Relaxed structures from a DFT study of F at the coincidence interface of Rh(111) with N-terminated wurtzite AlN(000-1)

They can include metastable forms and reference structures, such as a clean host or a free molecule. Learned potentials proposed many of the starting structures, and made any amorphous part.

A slab (Al36FN36Rh84, net moment 4.1 μB), relaxed in r2SCAN with the first 30 atoms held:
157
Lattice="8.0621 4.6547 0 -8.0621 4.6547 0 0 0 36.51" pbc="T T F"
N -0.891 1.541 13.892
N -3.589 3.099 13.892
N 1.785 3.099 13.892
N -6.266 4.657 13.892
N -0.891 4.657 13.892
N 4.484 4.657 13.892
N -3.578 6.196 13.892
N 1.796 6.196 13.892
N -0.902 7.754 13.892
Al -2.676 1.566 14.522
Al 2.699 1.566 14.522
Al -0.02 3.099 14.522
Al 5.354 3.098 14.522
Al -2.675 4.632 14.522
Al 2.699 4.632 14.522
Al 0.012 6.221 14.522
Al 2.667 7.753 14.522
Al 0.012 9.287 14.522
Rh -0.451 0.773 16.915
Rh -4.474 3.101 16.915
Rh -1.79 3.099 16.866
Rh 0.9 3.101 16.915
Rh 3.584 3.099 16.866
Rh -5.821 5.422 16.915
Rh -3.138 5.429 16.915
Rh -0.447 5.422 16.915
Rh 2.237 5.428 16.915
Rh 4.928 5.422 16.915
Rh -1.787 7.756 16.915
Rh 0.897 7.754 16.866
N -0.055 6.478 4.398
N -0.189 6.793 5.44
N -0.004 3.074 6.529
N 5.363 3.113 6.455
N 2.66 4.64 6.526
N -2.713 4.686 6.507
N 2.626 7.779 6.484
F 8.039 4.653 6.574
N 5.346 6.194 6.582
N 2.668 1.58 6.658
Al -3.607 3.127 6.859
Al 4.445 4.632 6.899
Al -3.548 6.229 6.948
Al -1.001 1.689 7.03
Al 1.751 3.158 6.981
Al -1.092 4.349 7.081
Al -6.085 4.639 7.102
Al 2.183 6.201 7.127
Al -1.107 7.914 7.084
N -0.885 1.512 8.926
N -3.597 3.106 8.928
N 4.479 4.638 8.939
N -0.886 4.674 8.918
N -3.591 6.215 8.939
N 1.784 6.208 8.949
N -0.844 7.75 8.876
N 1.787 3.093 8.962
N -6.287 4.659 8.959
Al 5.351 6.198 9.441
Al 0.014 0.01 9.547
Al 2.694 1.571 9.499
Al -5.358 3.111 9.513
Al 0.014 3.084 9.48
Al 5.348 3.102 9.479
Al 2.702 4.623 9.481
Al -2.718 4.657 9.463
Al 0.016 6.189 9.514
N -2.684 1.55 11.393
N -0.009 3.098 11.4
N -2.683 4.652 11.396
N 2.687 4.651 11.409
N -5.373 6.202 11.418
N 0 6.206 11.406
N -2.672 7.752 11.397
N 2.683 7.756 11.418
N -0.001 9.298 11.425
Al -0.906 1.55 11.977
Al -3.578 3.098 11.964
Al 1.787 3.1 11.971
Al -0.9 4.649 11.976
Al -6.263 4.655 11.989
Al 4.485 4.657 11.961
Al -3.577 6.199 11.969
Al 1.798 6.197 11.981
Al -0.9 7.75 11.995
Rh -3.124 2.305 19.093
Rh -0.442 2.34 19.093
Rh 2.25 2.306 19.093
Rh -7.188 4.647 19.093
Rh -4.48 4.649 19.105
Rh -1.813 4.647 19.093
Rh 0.894 4.649 19.105
Rh 3.562 4.646 19.093
Rh 6.269 4.649 19.105
Rh -3.13 6.995 19.093
Rh -0.437 6.96 19.093
Rh 2.245 6.995 19.093
Rh -1.786 1.546 21.281
Rh 0.893 1.546 21.276
Rh -5.83 3.879 21.281
Rh -3.141 3.865 21.281
Rh -0.455 3.879 21.281
Rh 2.234 3.865 21.281
Rh 4.92 3.879 21.281
Rh -4.474 6.2 21.281
Rh -1.795 6.2 21.276
Rh 0.901 6.2 21.281
Rh 3.58 6.2 21.276
Rh -0.454 8.52 21.281
Rh -0.451 0.77 23.478
Rh -4.482 3.096 23.478
Rh -1.795 3.096 23.478
Rh 0.893 3.096 23.478
Rh 3.58 3.096 23.478
Rh -5.827 5.424 23.478
Rh -3.138 5.424 23.478
Rh -0.452 5.424 23.478
Rh 2.236 5.424 23.478
Rh 4.922 5.424 23.478
Rh -1.794 7.751 23.478
Rh 0.893 7.751 23.478
Rh -3.139 2.321 25.683
Rh -0.451 2.32 25.683
Rh 2.236 2.321 25.683
Rh -7.169 4.648 25.683
Rh -4.482 4.648 25.683
Rh -1.794 4.648 25.683
Rh 0.893 4.648 25.683
Rh 3.581 4.648 25.683
Rh 6.267 4.648 25.683
Rh -3.138 6.975 25.683
Rh -0.451 6.976 25.683
Rh 2.236 6.975 25.683
Rh -1.795 1.545 27.862
Rh 0.892 1.545 27.863
Rh -5.826 3.872 27.862
Rh -3.138 3.873 27.862
Rh -0.451 3.872 27.862
Rh 2.236 3.873 27.862
Rh 4.924 3.872 27.862
Rh -4.483 6.199 27.862
Rh -1.795 6.199 27.863
Rh 0.892 6.2 27.862
Rh 3.58 6.199 27.863
Rh -0.451 8.527 27.862
Rh -0.454 0.767 30.015
Rh -4.485 3.095 30.015
Rh -1.798 3.095 30.015
Rh 0.89 3.095 30.015
Rh 3.577 3.095 30.015
Rh -5.829 5.422 30.015
Rh -3.141 5.422 30.015
Rh -0.454 5.422 30.015
Rh 2.234 5.422 30.015
Rh 4.921 5.422 30.015
Rh -1.798 7.749 30.015
Rh 0.89 7.749 30.015

A slab (Al36N36Rh84, net moment 3 μB), relaxed in r2SCAN with the first 30 atoms held:
156
Lattice="8.0621 4.6547 0 -8.0621 4.6547 0 0 0 36.51" pbc="T T F"
N -0.891 1.541 13.892
N -3.589 3.099 13.892
N 1.785 3.099 13.892
N -6.266 4.657 13.892
N -0.891 4.657 13.892
N 4.484 4.657 13.892
N -3.578 6.196 13.892
N 1.796 6.196 13.892
N -0.902 7.754 13.892
Al -2.676 1.566 14.522
Al 2.699 1.566 14.522
Al -0.02 3.099 14.522
Al 5.354 3.098 14.522
Al -2.675 4.632 14.522
Al 2.699 4.632 14.522
Al 0.012 6.221 14.522
Al 2.667 7.753 14.522
Al 0.012 9.287 14.522
Rh -0.451 0.773 16.915
Rh -4.474 3.101 16.915
Rh -1.79 3.099 16.866
Rh 0.9 3.101 16.915
Rh 3.584 3.099 16.866
Rh -5.821 5.422 16.915
Rh -3.138 5.429 16.915
Rh -0.447 5.422 16.915
Rh 2.237 5.428 16.915
Rh 4.928 5.422 16.915
Rh -1.787 7.756 16.915
Rh 0.897 7.754 16.866
N -0.057 5.993 4.269
N -0.161 5.823 5.347
N 0.006 3.064 6.533
N 2.663 4.619 6.525
N -2.715 4.653 6.512
N -2.647 7.751 6.488
N 2.632 7.758 6.47
N 5.343 6.166 6.577
N 2.691 1.562 6.675
Al -3.599 3.106 6.861
Al 4.444 4.612 6.892
Al -1.022 1.715 7.045
Al 1.755 3.143 6.99
Al -1.046 4.415 7.007
Al -3.502 6.21 6.957
Al -6.078 4.607 7.11
Al 2.157 6.185 7.106
Al -1.098 8.141 7.164
N -0.887 1.517 8.94
N -3.599 3.097 8.925
N 4.474 4.629 8.942
N -0.876 4.687 8.881
N -3.59 6.208 8.937
N 1.779 6.205 8.937
N -0.86 7.773 8.943
N 1.791 3.083 8.96
N -6.281 4.656 8.965
Al -2.704 4.648 9.441
Al 5.341 6.189 9.443
Al 2.7 1.568 9.507
Al -5.357 3.098 9.512
Al 0.014 3.103 9.466
Al 5.34 3.097 9.495
Al 2.698 4.622 9.477
Al 0.012 6.198 9.509
Al 0.021 0.021 9.561
N -0.01 3.103 11.391
N -2.679 4.649 11.385
N 2.684 4.651 11.406
N -5.371 6.2 11.42
N 0 6.206 11.405
N 5.377 6.202 11.393
N -2.678 7.75 11.409
N 2.683 7.753 11.416
N 0.004 9.306 11.437
Al -0.906 1.555 11.977
Al -3.576 3.098 11.961
Al 1.786 3.101 11.969
Al -6.26 4.654 11.993
Al -0.9 4.651 11.975
Al 4.482 4.656 11.964
Al -3.574 6.193 11.971
Al 1.796 6.196 11.982
Al -0.9 7.752 11.992
Rh -3.124 2.305 19.093
Rh -0.442 2.34 19.093
Rh 2.25 2.306 19.093
Rh -7.188 4.647 19.093
Rh -4.48 4.649 19.105
Rh -1.813 4.647 19.093
Rh 0.894 4.649 19.105
Rh 3.562 4.647 19.093
Rh 6.269 4.649 19.105
Rh -3.13 6.995 19.093
Rh -0.437 6.96 19.093
Rh 2.245 6.995 19.093
Rh -1.786 1.546 21.281
Rh 0.893 1.546 21.276
Rh -5.83 3.879 21.281
Rh -3.141 3.865 21.281
Rh -0.455 3.879 21.281
Rh 2.234 3.865 21.281
Rh 4.92 3.879 21.281
Rh -4.474 6.2 21.281
Rh -1.795 6.2 21.276
Rh 0.901 6.2 21.281
Rh 3.58 6.2 21.276
Rh -0.454 8.52 21.281
Rh -0.451 0.77 23.478
Rh -4.482 3.096 23.478
Rh -1.795 3.096 23.478
Rh 0.893 3.096 23.478
Rh 3.58 3.096 23.478
Rh -5.827 5.424 23.478
Rh -3.138 5.424 23.478
Rh -0.452 5.424 23.478
Rh 2.236 5.424 23.478
Rh 4.922 5.424 23.478
Rh -1.794 7.751 23.478
Rh 0.893 7.751 23.478
Rh -3.139 2.321 25.683
Rh -0.451 2.32 25.683
Rh 2.236 2.321 25.683
Rh -7.169 4.648 25.683
Rh -4.482 4.648 25.683
Rh -1.794 4.648 25.683
Rh 0.893 4.648 25.683
Rh 3.581 4.648 25.683
Rh 6.267 4.648 25.683
Rh -3.138 6.975 25.683
Rh -0.451 6.976 25.683
Rh 2.236 6.975 25.683
Rh -1.795 1.545 27.862
Rh 0.892 1.545 27.863
Rh -5.826 3.872 27.862
Rh -3.138 3.873 27.862
Rh -0.451 3.872 27.862
Rh 2.236 3.873 27.862
Rh 4.924 3.872 27.862
Rh -4.483 6.199 27.862
Rh -1.795 6.199 27.863
Rh 0.892 6.2 27.862
Rh 3.58 6.2 27.863
Rh -0.451 8.527 27.862
Rh -0.454 0.767 30.015
Rh -4.485 3.095 30.015
Rh -1.798 3.095 30.015
Rh 0.89 3.095 30.015
Rh 3.577 3.095 30.015
Rh -5.829 5.422 30.015
Rh -3.141 5.422 30.015
Rh -0.454 5.422 30.015
Rh 2.234 5.422 30.015
Rh 4.921 5.422 30.015
Rh -1.798 7.749 30.015
Rh 0.89 7.749 30.015

A slab (Al36FN36Rh84, net moment 1.7 μB), relaxed in r2SCAN with the first 30 atoms held:
157
Lattice="8.0621 4.6547 0 -8.0621 4.6547 0 0 0 36.51" pbc="T T F"
N -0.891 1.541 13.892
N -3.589 3.099 13.892
N 1.785 3.099 13.892
N -6.266 4.657 13.892
N -0.891 4.657 13.892
N 4.484 4.657 13.892
N -3.578 6.196 13.892
N 1.796 6.196 13.892
N -0.902 7.754 13.892
Al -2.676 1.566 14.522
Al 2.699 1.566 14.522
Al -0.02 3.099 14.522
Al 5.354 3.098 14.522
Al -2.675 4.632 14.522
Al 2.699 4.632 14.522
Al 0.012 6.221 14.522
Al 2.667 7.753 14.522
Al 0.012 9.287 14.522
Rh -0.451 0.773 16.915
Rh -4.474 3.101 16.915
Rh -1.79 3.099 16.866
Rh 0.9 3.101 16.915
Rh 3.584 3.099 16.866
Rh -5.821 5.422 16.915
Rh -3.138 5.429 16.915
Rh -0.447 5.422 16.915
Rh 2.237 5.428 16.915
Rh 4.928 5.422 16.915
Rh -1.787 7.756 16.915
Rh 0.897 7.754 16.866
F 0 3.098 5.06
N 0.001 3.099 6.543
N -2.687 4.652 6.506
N 2.69 4.65 6.506
N 0 9.304 6.506
N -2.686 1.55 6.664
N -5.376 6.201 6.664
N 0.003 6.201 6.663
N -2.686 7.754 6.668
N 2.688 7.754 6.662
Al -0.863 1.473 7.002
Al -3.546 3.165 6.994
Al 1.842 3.164 7.002
Al -6.344 4.649 6.994
Al -0.975 4.661 7.002
Al 4.407 4.652 6.998
Al -3.546 6.138 6.998
Al 1.832 6.138 6.994
Al -0.857 7.817 6.998
N -0.895 1.567 8.931
N -3.588 3.088 8.94
N 1.775 3.089 8.93
N -0.877 4.641 8.93
N -6.256 4.652 8.941
N 4.494 4.651 8.943
N -3.589 6.214 8.943
N 1.786 6.213 8.941
N -0.902 7.742 8.943
Al -2.683 1.549 9.499
Al 2.686 1.55 9.499
Al 0.001 3.099 9.521
Al -2.684 4.65 9.465
Al 2.687 4.649 9.465
Al 0.001 6.199 9.499
Al -2.687 7.754 9.502
Al 2.688 7.754 9.5
Al 0.001 9.307 9.465
N -2.684 1.549 11.413
N 0 3.099 11.422
N -2.684 4.65 11.395
N 2.689 4.649 11.395
N -5.374 6.205 11.413
N 0.001 6.202 11.413
N -2.688 7.754 11.415
N 2.687 7.754 11.414
N 0.001 9.305 11.395
Al -0.893 1.542 11.978
Al -3.583 3.101 11.973
Al 1.793 3.101 11.978
Al -6.271 4.653 11.973
Al -0.897 4.655 11.978
Al 4.479 4.653 11.973
Al -3.58 6.198 11.973
Al 1.795 6.198 11.973
Al -0.896 7.755 11.973
Rh -3.124 2.305 19.093
Rh -0.442 2.34 19.093
Rh 2.25 2.305 19.093
Rh -7.188 4.647 19.093
Rh -4.48 4.649 19.105
Rh -1.813 4.647 19.093
Rh 0.894 4.649 19.105
Rh 3.562 4.646 19.093
Rh 6.269 4.649 19.105
Rh -3.13 6.995 19.093
Rh -0.437 6.96 19.093
Rh 2.245 6.995 19.093
Rh -1.787 1.545 21.281
Rh 0.892 1.546 21.276
Rh -5.83 3.879 21.281
Rh -3.141 3.865 21.281
Rh -0.455 3.879 21.281
Rh 2.234 3.865 21.281
Rh 4.92 3.879 21.281
Rh -4.474 6.2 21.281
Rh -1.795 6.2 21.276
Rh 0.901 6.2 21.281
Rh 3.58 6.2 21.276
Rh -0.454 8.52 21.281
Rh -0.451 0.77 23.478
Rh -4.482 3.096 23.478
Rh -1.795 3.096 23.478
Rh 0.893 3.096 23.478
Rh 3.58 3.096 23.478
Rh -5.827 5.424 23.477
Rh -3.139 5.424 23.478
Rh -0.452 5.424 23.477
Rh 2.236 5.424 23.478
Rh 4.922 5.424 23.477
Rh -1.795 7.75 23.478
Rh 0.893 7.751 23.478
Rh -3.139 2.321 25.683
Rh -0.451 2.32 25.682
Rh 2.236 2.321 25.683
Rh -7.169 4.648 25.683
Rh -4.482 4.648 25.683
Rh -1.794 4.648 25.683
Rh 0.892 4.648 25.683
Rh 3.58 4.648 25.683
Rh 6.267 4.648 25.683
Rh -3.139 6.975 25.682
Rh -0.452 6.976 25.683
Rh 2.236 6.975 25.682
Rh -1.796 1.545 27.862
Rh 0.892 1.545 27.862
Rh -5.826 3.871 27.862
Rh -3.139 3.872 27.862
Rh -0.451 3.871 27.862
Rh 2.236 3.872 27.862
Rh 4.923 3.871 27.862
Rh -4.483 6.199 27.862
Rh -1.795 6.199 27.862
Rh 0.892 6.199 27.862
Rh 3.58 6.199 27.862
Rh -0.451 8.527 27.862
Rh -0.454 0.767 30.015
Rh -4.485 3.094 30.015
Rh -1.798 3.094 30.015
Rh 0.889 3.095 30.015
Rh 3.577 3.095 30.015
Rh -5.829 5.422 30.015
Rh -3.141 5.422 30.015
Rh -0.454 5.422 30.015
Rh 2.233 5.422 30.015
Rh 4.921 5.422 30.015
Rh -1.798 7.749 30.015
Rh 0.89 7.749 30.015

A slab (Al36FN36Rh84, net moment 6 μB), relaxed in r2SCAN with the first 30 atoms held:
157
Lattice="8.0621 4.6547 0 -8.0621 4.6547 0 0 0 36.51" pbc="T T F"
N -0.891 1.541 13.892
N -3.589 3.099 13.892
N 1.785 3.099 13.892
N -6.266 4.657 13.892
N -0.891 4.657 13.892
N 4.484 4.657 13.892
N -3.578 6.196 13.892
N 1.796 6.196 13.892
N -0.902 7.754 13.892
Al -2.676 1.566 14.522
Al 2.699 1.566 14.522
Al -0.02 3.099 14.522
Al 5.354 3.098 14.522
Al -2.675 4.632 14.522
Al 2.699 4.632 14.522
Al 0.012 6.221 14.522
Al 2.667 7.753 14.522
Al 0.012 9.287 14.522
Rh -0.451 0.773 16.915
Rh -4.474 3.101 16.915
Rh -1.79 3.099 16.866
Rh 0.9 3.101 16.915
Rh 3.584 3.099 16.866
Rh -5.821 5.422 16.915
Rh -3.138 5.429 16.915
Rh -0.447 5.422 16.915
Rh 2.237 5.428 16.915
Rh 4.928 5.422 16.915
Rh -1.787 7.756 16.915
Rh 0.897 7.754 16.866
N 0.001 3.099 6.497
N -2.686 7.754 6.497
N 2.688 7.754 6.497
N -2.686 4.651 6.666
N 2.688 4.651 6.666
N -5.374 6.202 6.666
N 0.001 6.202 6.665
N 5.376 6.202 6.665
N 0.001 9.305 6.665
Al -0.857 1.612 6.997
Al -3.657 3.099 6.997
Al 1.717 3.099 6.997
Al -6.232 4.586 6.997
Al -0.857 4.586 6.997
Al 4.518 4.586 6.997
Al -3.544 6.267 6.997
Al 1.83 6.267 6.997
Al -0.97 7.754 6.997
N -0.9 1.537 8.941
N -3.571 3.099 8.941
N 1.804 3.099 8.942
N -6.275 4.661 8.942
N -0.9 4.661 8.942
N 4.474 4.661 8.941
N -3.588 6.192 8.942
N 1.787 6.192 8.942
N -0.884 7.754 8.941
Al 0.001 3.099 9.47
Al -2.686 4.65 9.5
Al 2.689 4.65 9.5
Al -5.373 6.203 9.5
Al 0.001 6.203 9.5
Al 5.376 6.203 9.5
Al -2.687 7.754 9.47
Al 2.688 7.754 9.47
Al 0.001 9.305 9.5
N 0 3.099 11.398
N -2.685 4.649 11.414
N 2.689 4.649 11.414
N -5.373 6.203 11.414
N 0.002 6.204 11.414
N 5.377 6.203 11.414
N -2.688 7.754 11.399
N 2.687 7.754 11.399
N 0.002 9.304 11.414
Al -0.893 1.547 11.974
Al -3.586 3.099 11.974
Al 1.788 3.099 11.974
Al -6.267 4.651 11.974
Al -0.892 4.651 11.974
Al 4.482 4.651 11.974
Al -3.58 6.201 11.974
Al 1.795 6.202 11.974
Al -0.899 7.754 11.974
Rh -3.124 2.306 19.092
Rh -0.442 2.34 19.093
Rh 2.251 2.305 19.093
Rh -7.188 4.646 19.092
Rh -4.48 4.648 19.105
Rh -1.813 4.647 19.093
Rh 0.894 4.648 19.104
Rh 3.562 4.646 19.093
Rh 6.268 4.648 19.105
Rh -3.13 6.995 19.095
Rh -0.437 6.96 19.093
Rh 2.245 6.995 19.093
Rh -1.786 1.545 21.28
Rh 0.893 1.546 21.275
Rh -5.829 3.879 21.28
Rh -3.141 3.864 21.281
Rh -0.455 3.879 21.28
Rh 2.233 3.866 21.281
Rh 4.92 3.882 21.283
Rh -4.476 6.198 21.282
Rh -1.792 6.199 21.278
Rh 0.901 6.2 21.279
Rh 3.58 6.2 21.275
Rh -0.453 8.52 21.281
Rh -0.453 0.768 23.479
Rh -4.482 3.098 23.479
Rh -1.795 3.098 23.48
Rh 0.895 3.094 23.479
Rh 3.579 3.095 23.477
Rh -5.824 5.424 23.474
Rh -3.139 5.424 23.477
Rh -0.456 5.425 23.474
Rh 2.238 5.423 23.479
Rh 4.922 5.419 23.474
Rh 0.89 7.749 23.48
Rh -1.795 7.75 23.477
Rh -3.139 2.317 25.675
Rh -0.452 2.319 25.682
Rh 2.231 2.323 25.686
Rh -7.167 4.649 25.677
Rh -4.482 4.642 25.686
Rh -1.796 4.642 25.687
Rh 0.889 4.649 25.675
Rh 3.575 4.649 25.687
Rh 6.271 4.649 25.686
Rh -3.139 6.974 25.674
Rh -0.448 6.978 25.686
Rh 2.236 6.974 25.681
Rh 4.923 3.87 27.846
Rh -4.483 6.199 27.846
Rh -1.796 6.199 27.846
Rh -1.8 1.549 27.854
Rh 0.888 1.539 27.854
Rh -5.832 3.87 27.854
Rh -3.139 3.896 27.903
Rh -0.446 3.871 27.854
Rh 2.257 3.859 27.904
Rh 0.894 6.193 27.854
Rh 3.582 6.204 27.854
Rh -0.473 8.514 27.905
Rh -0.457 0.78 30.016
Rh -4.497 3.089 30.016
Rh -1.786 3.089 30.015
Rh 0.879 3.086 30.016
Rh 3.543 3.114 30.026
Rh -5.854 5.407 30
Rh -3.141 5.382 30.026
Rh -0.43 5.408 30
Rh 2.235 5.434 30.015
Rh 4.921 5.449 30
Rh 0.9 7.74 30.016
Rh -1.765 7.768 30.026
F -3.149 6.967 31.585

A slab (Al36FN36Rh84, net moment 10.1 μB), relaxed in r2SCAN with the first 30 atoms held:
157
Lattice="8.0621 4.6547 0 -8.0621 4.6547 0 0 0 36.51" pbc="T T F"
N -0.891 1.541 13.892
N -3.589 3.099 13.892
N 1.785 3.099 13.892
N -6.266 4.657 13.892
N -0.891 4.657 13.892
N 4.484 4.657 13.892
N -3.578 6.196 13.892
N 1.796 6.196 13.892
N -0.902 7.754 13.892
Al -2.676 1.566 14.522
Al 2.699 1.566 14.522
Al -0.02 3.099 14.522
Al 5.354 3.098 14.522
Al -2.675 4.632 14.522
Al 2.699 4.632 14.522
Al 0.012 6.221 14.522
Al 2.667 7.753 14.522
Al 0.012 9.287 14.522
Rh -0.451 0.773 16.915
Rh -4.474 3.101 16.915
Rh -1.79 3.099 16.866
Rh 0.9 3.101 16.915
Rh 3.584 3.099 16.866
Rh -5.821 5.422 16.915
Rh -3.138 5.429 16.915
Rh -0.447 5.422 16.915
Rh 2.237 5.428 16.915
Rh 4.928 5.422 16.915
Rh -1.787 7.756 16.915
Rh 0.897 7.754 16.866
F -0.901 4.654 4.231
Al -0.898 4.656 5.894
N -5.378 3.106 6.538
N -0.023 3.139 6.542
N -2.665 4.649 6.535
N -0.009 6.182 6.534
N -2.687 7.754 6.534
N -0.008 0.005 6.671
N 2.684 1.56 6.67
N 2.688 4.662 6.666
N 5.366 6.208 6.665
Al -0.893 1.598 7.042
Al -3.636 3.123 6.993
Al 1.747 3.123 7.042
Al -6.241 4.601 7.007
Al 4.513 4.593 7.002
Al -3.528 6.241 6.995
Al 1.797 6.26 6.994
Al -0.956 7.725 6.995
N -3.573 3.098 8.934
N -6.277 4.664 8.949
N 4.473 4.663 8.948
N -3.592 6.191 8.936
N 1.789 6.193 8.934
N -0.881 7.757 8.936
N -0.896 1.545 8.951
N 1.795 3.099 8.952
N -0.895 4.651 9.068
Al -2.693 1.554 9.504
Al -0.002 3.103 9.494
Al -2.691 4.647 9.482
Al 2.686 4.659 9.504
Al -5.37 6.2 9.504
Al 0.006 6.205 9.482
Al -2.685 7.75 9.462
Al 2.689 7.752 9.461
Al 0.001 9.3 9.504
N 0.004 3.091 11.418
N -2.693 4.649 11.415
N 2.688 4.649 11.416
N -5.373 6.205 11.416
N 0.005 6.21 11.415
N 5.377 6.204 11.416
N -2.688 7.753 11.396
N 2.687 7.753 11.396
N 0 9.304 11.416
Al -0.894 1.544 11.979
Al -3.588 3.1 11.972
Al 1.791 3.098 11.979
Al 4.483 4.65 11.971
Al -6.267 4.65 11.972
Al -0.894 4.654 11.958
Al -3.579 6.202 11.972
Al 1.794 6.204 11.972
Al -0.9 7.753 11.972
Rh -3.124 2.305 19.093
Rh -0.442 2.34 19.093
Rh 2.25 2.305 19.093
Rh -7.188 4.646 19.093
Rh -4.48 4.649 19.105
Rh -1.813 4.647 19.093
Rh 0.894 4.649 19.105
Rh 3.562 4.646 19.093
Rh 6.269 4.649 19.105
Rh -3.129 6.995 19.093
Rh -0.437 6.96 19.092
Rh 2.245 6.995 19.093
Rh -1.786 1.545 21.28
Rh 0.893 1.546 21.276
Rh -5.83 3.879 21.281
Rh -3.141 3.865 21.281
Rh -0.455 3.879 21.281
Rh 2.234 3.865 21.28
Rh 4.92 3.879 21.281
Rh -4.474 6.2 21.28
Rh -1.795 6.2 21.276
Rh 0.901 6.2 21.28
Rh 3.58 6.2 21.276
Rh -0.454 8.52 21.281
Rh -0.451 0.77 23.477
Rh -4.482 3.096 23.478
Rh -1.795 3.096 23.478
Rh 0.893 3.096 23.477
Rh 3.58 3.096 23.478
Rh -5.827 5.424 23.477
Rh -3.138 5.424 23.477
Rh -0.452 5.424 23.477
Rh 2.236 5.424 23.477
Rh 4.922 5.424 23.477
Rh -1.794 7.751 23.477
Rh 0.893 7.751 23.478
Rh -3.139 2.321 25.683
Rh -0.451 2.32 25.682
Rh 2.236 2.321 25.683
Rh -7.169 4.648 25.683
Rh -4.482 4.648 25.683
Rh -1.794 4.648 25.683
Rh 0.893 4.648 25.683
Rh 3.58 4.648 25.683
Rh 6.267 4.648 25.683
Rh -3.139 6.975 25.682
Rh -0.452 6.976 25.682
Rh 2.236 6.975 25.682
Rh -1.795 1.545 27.861
Rh 0.892 1.545 27.862
Rh -5.826 3.871 27.862
Rh -3.138 3.872 27.862
Rh -0.451 3.871 27.861
Rh 2.236 3.872 27.862
Rh 4.924 3.871 27.862
Rh -4.483 6.199 27.861
Rh -1.795 6.199 27.862
Rh 0.892 6.199 27.861
Rh 3.58 6.199 27.862
Rh -0.451 8.527 27.862
Rh -0.454 0.767 30.014
Rh -4.485 3.094 30.014
Rh -1.798 3.094 30.014
Rh 0.889 3.094 30.014
Rh 3.577 3.094 30.014
Rh -5.829 5.422 30.014
Rh -3.141 5.422 30.014
Rh -0.454 5.422 30.014
Rh 2.234 5.422 30.014
Rh 4.921 5.422 30.014
Rh -1.798 7.749 30.014
Rh 0.89 7.749 30.014
